Relaxed crystal structures

MnCuSn (P4/nmm), relaxed in r2SCAN:
{"group": "P4/nmm", "origin": 2, "cell": {"a": 4.076, "c": 6.32}, "sites": [["Cu", "2a", 0.75, 0.25, 0], ["Mn", "2c", 0.25, 0.25, 0.2756], ["Sn", "2c", 0.25, 0.25, 0.7186]]}

MnNiBi (P4/nmm), relaxed in r2SCAN:
{"group": "P4/nmm", "origin": 2, "cell": {"a": 4.242, "c": 6.15}, "sites": [["Ni", "2a", 0.75, 0.25, 0], ["Mn", "2c", 0.25, 0.25, 0.2335], ["Bi", "2c", 0.25, 0.25, 0.7179]]}

MnAuGe (P4/nmm), relaxed in r2SCAN:
{"group": "P4/nmm", "origin": 2, "cell": {"a": 4.047, "c": 6.456}, "sites": [["Au", "2a", 0.75, 0.25, 0], ["Mn", "2c", 0.25, 0.25, 0.314], ["Ge", "2c", 0.25, 0.25, 0.7074]]}
